Relaxed structures: Pnna GeAsSe(001) on Pca21 ZrO2(100)

1 cell of GeAsSe(001) on 2 of ZrO2(100), with [100] along [001]; the film is strained by −0.1% and −0.6% in the plane and +0.5% along its normal. The learned potential PET-MAD placed the film on the substrate, for up to three pairs of terminations. DFT then relaxed up to 6 Å on each side of the interface, with the rest of the substrate held and the rest of the film rigid, and the same atoms of each slab alone.

The interface (16 As, 16 Ge, 56 O, 16 Se and 28 Zr atoms), relaxed in r2SCAN+rVV10:
132
Lattice="0 5.0854 0 -10.1283 0 0 0 0 56" pbc="T T F"
O -10.102 3.837 7.485
O -5.038 3.837 7.485
O -7.619 1.144 7.668
O -2.555 1.144 7.668
Zr -8.912 2.555 8.435
Zr -3.848 2.555 8.435
Zr -6.298 5.036 8.591
Zr -1.234 5.036 8.591
O -7.389 3.485 9.29
O -2.325 3.485 9.29
O -10.031 1.267 9.546
O -4.967 1.267 9.546
O -10.017 3.8 10.083
O -4.953 3.8 10.083
O -7.363 0.863 10.412
O -2.299 0.863 10.412
Zr -6.277 2.543 11.031
Zr -1.213 2.543 11.031
Zr -8.939 5.065 11.319
Zr -3.875 5.065 11.319
O -7.923 3.311 11.914
O -2.859 3.311 11.914
O -5.242 1.264 12.333
O -0.178 1.264 12.333
O -5.248 3.803 12.654
O -0.184 3.803 12.654
O -7.954 0.709 13.125
O -2.889 0.709 13.125
Zr -8.949 2.551 13.661
Zr -3.885 2.551 13.661
Zr -6.244 0.008 13.986
Zr -1.179 0.008 13.986
O -7.239 3.252 14.522
O -2.175 3.252 14.522
O -9.934 1.272 15.049
O -4.869 1.272 15.049
O -9.934 3.814 15.234
O -4.869 3.814 15.234
O -7.239 0.709 15.761
O -2.175 0.709 15.761
Zr -6.244 2.551 16.297
Zr -1.179 2.551 16.297
Zr -8.949 0.008 16.622
Zr -3.885 0.008 16.622
O -7.954 3.252 17.158
O -2.889 3.252 17.158
O -5.259 1.272 17.685
O -0.195 1.272 17.685
O -5.259 3.814 17.87
O -0.195 3.814 17.87
O -7.954 0.709 18.397
O -2.889 0.709 18.397
Zr -8.949 2.551 18.933
Zr -3.885 2.551 18.933
Zr -6.244 0.008 19.258
Zr -1.179 0.008 19.258
O -7.239 3.252 19.794
O -2.175 3.252 19.794
O -9.941 1.264 20.269
O -4.873 1.262 20.271
O -9.953 3.812 20.579
O -4.892 3.812 20.595
O -7.264 0.767 20.999
O -2.198 0.758 21.018
Zr -6.255 2.52 21.601
Zr -1.195 2.53 21.598
Zr -8.921 0.011 21.88
Zr -3.853 0.003 21.901
O -7.846 3.399 22.482
O -2.791 3.376 22.496
O -5.162 1.28 22.846
O -0.109 1.275 22.839
O -0.112 3.829 23.347
O -5.159 3.845 23.405
O -7.785 0.952 23.6
O -2.747 0.913 23.66
Zr -8.894 2.507 24.279
Zr -3.824 2.505 24.34
Zr -1.21 0.008 24.515
Zr -6.276 0.051 24.516
O -2.437 3.625 25.232
O -7.608 3.716 25.214
O -10.082 1.275 25.418
O -5.118 1.379 25.433
Se -2.239 0.879 27.343
Se -5.356 4.1 27.333
As -7.988 1.617 27.516
As -9.717 3.387 27.517
Ge -3.805 5.045 28.82
Ge -1.246 2.312 28.953
Ge -6.338 2.675 28.963
Ge -8.854 5.047 29.113
As -4.669 1.625 30.412
As -2.916 3.375 30.396
Se -0.304 0.882 30.606
Se -7.259 4.141 30.599
Se -0.294 3.4 33.25
Se -7.27 1.619 33.25
As -2.905 0.835 33.474
As -4.661 4.182 33.469
Ge -8.847 2.507 34.754
Ge -6.32 0.198 34.907
Ge -1.243 4.82 34.909
Ge -3.781 2.512 35.075
As -7.97 4.181 36.346
As -9.728 0.844 36.355
Se -5.352 1.59 36.574
Se -2.212 3.428 36.578
Se -2.208 0.883 39.207
Se -5.355 4.139 39.203
As -7.97 1.64 39.421
As -9.732 3.389 39.426
Ge -3.781 5.048 40.705
Ge -1.237 2.273 40.876
Ge -6.323 2.743 40.866
Ge -8.841 5.055 41.018
As -4.664 1.64 42.304
As -2.904 3.372 42.305
Se -0.286 0.852 42.53
Se -7.27 4.161 42.527
Se -7.244 1.618 45.168
Se -0.308 3.41 45.164
As -2.903 0.841 45.439
As -4.651 4.181 45.436
Ge -8.843 2.513 46.644
Ge -6.316 0.208 46.844
Ge -1.241 4.813 46.846
Ge -3.777 2.511 47.035
As -9.709 0.845 48.252
As -7.983 4.179 48.252
Se -5.352 1.587 48.521
Se -2.207 3.432 48.524

The strained slab of Pnna GeAsSe(001) alone (16 As, 16 Ge and 16 Se atoms), relaxed in r2SCAN+rVV10:
48
Lattice="0 5.0854 0 -10.1283 0 0 0 0 34.56" pbc="T T F"
Se -2.185 0.891 6.651
Se -5.355 4.131 6.651
As -7.976 1.633 6.92
As -9.696 3.389 6.918
Ge -3.77 5.054 8.129
Ge -1.236 2.287 8.325
Ge -6.306 2.736 8.325
Ge -8.836 5.053 8.528
As -4.636 1.634 9.738
As -2.905 3.388 9.737
Se -0.304 0.878 10
Se -7.239 4.144 10
Se -7.261 1.617 12.643
Se -0.286 3.398 12.642
As -2.897 0.832 12.867
As -4.653 4.18 12.862
Ge -8.838 2.505 14.147
Ge -6.311 0.195 14.3
Ge -1.235 4.818 14.301
Ge -3.773 2.51 14.467
As -9.719 0.842 15.748
As -7.961 4.179 15.739
Se -5.344 1.588 15.967
Se -2.203 3.426 15.97
Se -2.2 0.881 18.6
Se -5.346 4.137 18.596
As -7.962 1.638 18.813
As -9.724 3.386 18.818
Ge -3.772 5.046 20.097
Ge -1.229 2.27 20.269
Ge -6.315 2.74 20.258
Ge -8.832 5.052 20.41
As -4.655 1.637 21.697
As -2.895 3.369 21.697
Se -0.277 0.85 21.922
Se -7.261 4.158 21.919
Se -7.235 1.616 24.56
Se -0.299 3.407 24.556
As -2.895 0.839 24.831
As -4.642 4.179 24.829
Ge -8.834 2.51 26.037
Ge -6.307 0.205 26.237
Ge -1.233 4.81 26.238
Ge -3.768 2.509 26.427
As -9.7 0.842 27.644
As -7.974 4.177 27.644
Se -5.344 1.584 27.913
Se -2.199 3.43 27.916
